Relaxed structures from a DFT study of MoCl5 adsorbed on amorphous SiO2 with 4.1 OH per nm²

They can include metastable forms and reference structures, such as a clean host or a free molecule. Learned potentials proposed many of the starting structures, and made any amorphous part.

A slab (Cl5H12MoO60Si29, net moment 1 μB), relaxed in r2SCAN+rVV10 with the first 34 atoms held:
107
Lattice="12.0481 0 0 -0.1842 12.0409 0 0 0 32" pbc="T T F"
H 6.495 8.504 5
H 1.397 2.37 5.221
H 5.891 4.253 5.189
H 11.44 11.547 5.236
O 0.269 11.591 5.618
O 0.771 2.226 5.933
O 8.161 3.645 6.092
H 10.633 4.226 6.212
Si 6.606 3.958 6.436
Si 6.571 8.685 6.449
Si 0.771 0.764 6.654
O 7.192 10.182 6.744
H 2.94 4.14 6.884
Si 9.444 3.98 7.027
O 5.941 2.668 7.147
O 7.549 7.546 7.092
O 5.076 8.57 7.086
O 2.237 0.405 7.21
O 6.488 5.182 7.481
O 9.145 0.083 7.704
O 11.695 0.874 7.784
O 9.067 5.368 7.81
O 3.884 10.753 7.875
O 9.703 2.679 7.951
Si 7.654 6.183 7.968
Si 7.948 10.878 8
Si 3.326 0.06 8.346
Si 10.2 1.178 8.301
Si 4.285 9.267 8.312
O 8.806 9.659 8.647
O 2.967 8.441 8.835
O 6.863 11.426 9.101
O 5.329 9.28 9.562
O 2.308 11.819 9.685
Si 3.012 4.297 8.329
O 3.007 5.892 8.459
O 4.473 1.165 8.662
Si 5.361 2.52 8.664
O 4.384 3.752 8.986
O 1.811 3.582 9.153
O 7.33 6.408 9.541
Si 2.845 7.02 9.574
O 6.534 2.644 9.796
O 10.342 1.087 9.902
Si 9.197 9.475 10.216
O 1.403 6.786 10.278
O 11.74 3.261 10.543
O 10.687 9.985 10.494
O 4.131 7.029 10.576
Si 1.307 3.306 10.671
O 8.996 7.963 10.723
Si 7.105 11.492 10.705
O 9.061 3.183 10.766
Si 10.466 2.352 10.916
Si 4.955 8.401 10.911
O 7.945 0.875 11.035
Si 7.623 2.452 10.977
Si 7.652 7.085 10.967
Si 2.01 0.278 11.142
O 8.184 10.373 11.102
O 1.959 1.911 11.22
O 0.331 11.783 11.354
O 6.405 8.001 11.481
O 1.694 4.57 11.636
Si 1.167 6.115 11.744
O 5.864 11.336 11.734
Si 11.445 10.558 11.8
O 3.976 9.259 11.859
O 7.921 6.066 12.195
O 11.696 6.148 12.321
O 0.257 9.308 12.344
O 2.753 11.61 12.271
O 10.731 1.813 12.405
O 7.157 2.796 12.502
O 1.96 7.157 12.719
O 10.393 11.205 12.873
Si 3.355 10.265 12.967
Si 1.161 8.432 13.375
Si 5.929 11.308 13.383
Si 10.335 0.668 13.474
Si 8.175 6.55 13.736
H 8.039 10.611 13.695
O 8.754 0.919 13.755
Si 7.418 1.828 13.788
Si 11.208 6.529 13.847
O 9.699 7.092 13.824
O 6.211 0.781 13.935
O 2.281 9.474 13.892
O 7.136 10.344 13.899
O 4.56 10.698 13.942
H 7.139 8.568 14.124
O 7.138 7.615 14.321
O 0.119 7.741 14.407
O 8.005 5.241 14.715
O 11.355 5.18 14.715
O 11.208 0.755 14.818
H 7.661 3.792 14.843
O 7.436 2.829 15.086
H 10.977 1.416 15.48
H 10.774 4.993 15.457
H 7.724 5.471 15.623
Cl 9.801 3.07 16.822
Cl 8.102 0.27 16.856
Cl 5.378 2.053 17.049
Mo 7.575 2.469 17.285
Cl 7.111 4.762 17.593
Cl 7.864 2.201 19.483

A slab (Cl5H12MoO60Si29, net moment 1 μB), relaxed in r2SCAN+rVV10 with the first 34 atoms held:
107
Lattice="12.0481 0 0 -0.1842 12.0409 0 0 0 32" pbc="T T F"
H 6.495 8.504 5
H 1.397 2.37 5.221
H 5.891 4.253 5.189
H 11.44 11.547 5.236
O 0.269 11.591 5.618
O 0.771 2.226 5.933
O 8.161 3.645 6.092
H 10.633 4.226 6.212
Si 6.606 3.958 6.436
Si 6.571 8.685 6.449
Si 0.771 0.764 6.654
O 7.192 10.182 6.744
H 2.94 4.14 6.884
Si 9.444 3.98 7.027
O 5.941 2.668 7.147
O 7.549 7.546 7.092
O 5.076 8.57 7.086
O 2.237 0.405 7.21
O 6.488 5.182 7.481
O 9.145 0.083 7.704
O 11.695 0.874 7.784
O 9.067 5.368 7.81
O 3.884 10.753 7.875
O 9.703 2.679 7.951
Si 7.654 6.183 7.968
Si 7.948 10.878 8
Si 3.326 0.06 8.346
Si 10.2 1.178 8.301
Si 4.285 9.267 8.312
O 8.806 9.659 8.647
O 2.967 8.441 8.835
O 6.863 11.426 9.101
O 5.329 9.28 9.562
O 2.308 11.819 9.685
Si 3.009 4.295 8.331
O 3.002 5.891 8.462
O 4.473 1.165 8.662
Si 5.363 2.519 8.666
O 4.381 3.749 8.986
O 1.805 3.589 9.157
O 7.311 6.429 9.529
Si 2.849 7.021 9.575
O 6.534 2.641 9.799
O 10.34 1.089 9.903
Si 9.203 9.474 10.213
O 1.41 6.789 10.29
O 10.692 9.987 10.493
O 11.731 3.265 10.555
O 4.138 7.027 10.573
Si 1.299 3.305 10.674
O 8.996 7.962 10.717
Si 7.105 11.483 10.705
O 9.05 3.17 10.8
Si 10.461 2.345 10.93
Si 4.959 8.401 10.912
O 7.934 0.867 11.044
Si 7.606 2.443 10.999
Si 7.649 7.087 10.957
Si 2.017 0.279 11.145
O 8.194 10.372 11.101
O 1.955 1.912 11.22
O 0.345 11.773 11.37
O 6.405 7.997 11.499
O 1.693 4.569 11.646
O 5.871 11.291 11.734
Si 1.181 6.117 11.755
O 3.96 9.253 11.848
Si 11.437 10.564 11.807
O 7.933 6.02 12.131
O 2.777 11.623 12.269
O 10.751 1.799 12.412
O 11.717 6.138 12.358
O 0.237 9.299 12.351
O 7.105 2.775 12.513
O 1.967 7.164 12.732
O 10.381 11.211 12.874
Si 3.368 10.273 12.959
Si 1.175 8.452 13.371
Si 5.957 11.243 13.385
Si 10.318 0.673 13.491
H 8.025 10.378 13.538
Si 8.263 6.37 13.691
O 9.7 7.135 13.739
O 8.747 0.967 13.763
Si 7.373 1.816 13.81
O 6.216 0.715 13.932
Si 11.21 6.601 13.852
O 2.28 9.5 13.884
O 7.135 10.239 13.881
O 4.575 10.656 13.944
H 7.022 8.181 14.227
O 7.121 7.235 14.405
O 0.148 7.767 14.431
O 8.443 4.946 14.477
O 11.18 0.762 14.841
H 7.626 3.725 14.91
O 11.152 5.329 14.864
H 9.289 4.847 14.954
O 7.295 2.793 15.124
H 11.894 5.08 15.417
H 10.854 1.325 15.557
Cl 8.016 0.291 16.737
Cl 9.776 2.956 16.875
Cl 5.286 1.848 17.259
Mo 7.488 2.444 17.346
Cl 7.016 4.678 17.367
Cl 7.751 2.269 19.545

A slab (Cl5H12MoO60Si29, net moment 1 μB), relaxed in r2SCAN+rVV10 with the first 34 atoms held:
107
Lattice="12.0481 0 0 -0.1842 12.0409 0 0 0 32" pbc="T T F"
H 6.495 8.504 5
H 1.397 2.37 5.221
H 5.891 4.253 5.189
H 11.44 11.547 5.236
O 0.269 11.591 5.618
O 0.771 2.226 5.933
O 8.161 3.645 6.092
H 10.633 4.226 6.212
Si 6.606 3.958 6.436
Si 6.571 8.685 6.449
Si 0.771 0.764 6.654
O 7.192 10.182 6.744
H 2.94 4.14 6.884
Si 9.444 3.98 7.027
O 5.941 2.668 7.147
O 7.549 7.546 7.092
O 5.076 8.57 7.086
O 2.237 0.405 7.21
O 6.488 5.182 7.481
O 9.145 0.083 7.704
O 11.695 0.874 7.784
O 9.067 5.368 7.81
O 3.884 10.753 7.875
O 9.703 2.679 7.951
Si 7.654 6.183 7.968
Si 7.948 10.878 8
Si 3.326 0.06 8.346
Si 10.2 1.178 8.301
Si 4.285 9.267 8.312
O 8.806 9.659 8.647
O 2.967 8.441 8.835
O 6.863 11.426 9.101
O 5.329 9.28 9.562
O 2.308 11.819 9.685
Si 3.026 4.293 8.324
O 3.035 5.888 8.458
O 4.473 1.163 8.661
Si 5.365 2.514 8.663
O 4.391 3.747 8.991
O 1.818 3.564 9.123
O 7.342 6.413 9.545
Si 2.855 7.018 9.567
O 6.541 2.631 9.787
O 10.367 1.104 9.901
O 1.405 6.769 10.248
Si 9.169 9.485 10.224
O 11.761 3.284 10.544
O 10.645 10.034 10.498
Si 1.331 3.298 10.647
O 4.124 7.04 10.591
O 9.07 3.206 10.719
O 9.01 7.97 10.723
Si 7.091 11.513 10.708
Si 10.474 2.385 10.892
Si 4.963 8.404 10.922
O 7.988 0.877 11.007
Si 7.646 2.452 10.956
Si 7.676 7.08 10.977
Si 1.985 0.272 11.131
O 8.13 10.356 11.112
O 1.959 1.903 11.211
O 0.297 11.801 11.341
O 6.411 7.976 11.491
O 1.773 4.555 11.597
Si 1.189 6.078 11.705
O 5.839 11.43 11.735
Si 11.41 10.584 11.804
O 3.994 9.285 11.866
O 8.002 6.051 12.18
O 11.717 6.013 12.278
O 2.69 11.588 12.268
O 10.701 1.873 12.401
O 0.191 9.317 12.352
O 7.198 2.802 12.476
O 1.917 7.153 12.694
O 10.378 11.242 12.895
Si 3.312 10.259 12.971
Si 1.087 8.403 13.355
Si 5.864 11.395 13.391
Si 10.311 0.719 13.454
H 7.935 10.559 13.621
Si 8.328 6.419 13.74
O 8.734 0.912 13.769
Si 7.427 1.879 13.803
Si 11.431 6.201 13.894
O 2.22 9.448 13.87
O 7.032 10.406 13.923
O 4.479 10.798 13.939
O 6.183 0.865 13.961
Cl 4.664 4.407 14.031
H 7.394 8.502 14.009
O 9.848 6.02 14.106
O 8.206 7.978 14.07
O 0.008 7.662 14.333
Cl 4.99 7.638 14.371
H 7.521 4.525 14.731
O 7.33 5.503 14.697
O 11.231 1.018 14.75
H 11.94 4.194 14.78
O 0.191 5.106 14.767
O 7.588 2.921 15.035
H 11.273 0.381 15.465
Mo 5.295 5.8 15.721
H 6.979 2.914 15.801
Cl 3.28 6.094 16.653
Cl 5.655 3.898 17.104
Cl 6.595 7.002 17.129

A slab (Cl5H12MoO60Si29, net moment 1 μB), relaxed in r2SCAN+rVV10 with the first 34 atoms held:
107
Lattice="12.0481 0 0 -0.1842 12.0409 0 0 0 32" pbc="T T F"
H 6.495 8.504 5
H 1.397 2.37 5.221
H 5.891 4.253 5.189
H 11.44 11.547 5.236
O 0.269 11.591 5.618
O 0.771 2.226 5.933
O 8.161 3.645 6.092
H 10.633 4.226 6.212
Si 6.606 3.958 6.436
Si 6.571 8.685 6.449
Si 0.771 0.764 6.654
O 7.192 10.182 6.744
H 2.94 4.14 6.884
Si 9.444 3.98 7.027
O 5.941 2.668 7.147
O 7.549 7.546 7.092
O 5.076 8.57 7.086
O 2.237 0.405 7.21
O 6.488 5.182 7.481
O 9.145 0.083 7.704
O 11.695 0.874 7.784
O 9.067 5.368 7.81
O 3.884 10.753 7.875
O 9.703 2.679 7.951
Si 7.654 6.183 7.968
Si 7.948 10.878 8
Si 3.326 0.06 8.346
Si 10.2 1.178 8.301
Si 4.285 9.267 8.312
O 8.806 9.659 8.647
O 2.967 8.441 8.835
O 6.863 11.426 9.101
O 5.329 9.28 9.562
O 2.308 11.819 9.685
Si 3.013 4.289 8.329
O 2.992 5.883 8.474
O 4.47 1.165 8.659
Si 5.366 2.515 8.669
O 4.386 3.749 8.99
O 1.806 3.564 9.134
O 7.315 6.418 9.534
Si 2.841 7.024 9.575
O 6.526 2.617 9.814
O 10.35 1.095 9.902
Si 9.196 9.467 10.214
O 1.392 6.82 10.277
O 11.726 3.281 10.537
O 10.683 9.988 10.498
O 4.127 7.027 10.58
Si 1.294 3.307 10.652
O 8.997 7.953 10.713
Si 7.107 11.484 10.705
O 9.04 3.179 10.769
Si 10.452 2.366 10.911
Si 4.957 8.401 10.911
O 7.965 0.854 11.045
Si 7.612 2.428 11.01
Si 7.651 7.078 10.964
Si 2.006 0.281 11.141
O 8.175 10.352 11.101
O 1.945 1.917 11.214
O 0.328 11.786 11.371
O 6.4 7.987 11.493
O 1.695 4.591 11.595
Si 1.165 6.131 11.733
O 5.864 11.312 11.724
O 3.964 9.256 11.848
Si 11.419 10.576 11.811
O 7.932 6.033 12.159
O 11.705 6.143 12.34
O 2.759 11.622 12.269
O 10.731 1.842 12.403
O 0.231 9.321 12.361
O 7.139 2.756 12.523
O 1.956 7.166 12.721
O 10.34 11.224 12.858
Si 3.366 10.276 12.957
Cl 4.448 4.644 13.407
Si 1.166 8.456 13.369
Si 5.959 11.263 13.376
Si 10.333 0.697 13.475
H 8.024 10.398 13.533
Si 8.242 6.424 13.72
O 8.786 0.981 13.847
Si 11.193 6.6 13.837
O 9.694 7.17 13.75
O 6.253 0.715 13.943
Si 7.399 1.85 13.878
O 2.285 9.491 13.885
O 7.13 10.24 13.859
O 4.573 10.677 13.936
H 7.01 8.278 14.152
O 7.097 7.338 14.372
O 0.136 7.764 14.417
Cl 1.661 3.302 14.568
O 8.379 5.061 14.6
O 11.307 0.771 14.757
O 11.127 5.311 14.83
H 11.818 1.566 14.926
H 11.919 4.761 14.93
H 9.289 4.9 14.905
H 7.533 3.691 15.083
O 7.234 2.765 15.177
Mo 3.644 4.324 15.435
Cl 2.284 5.911 16.25
Cl 5.392 5.328 16.472
Cl 3.988 2.45 16.576
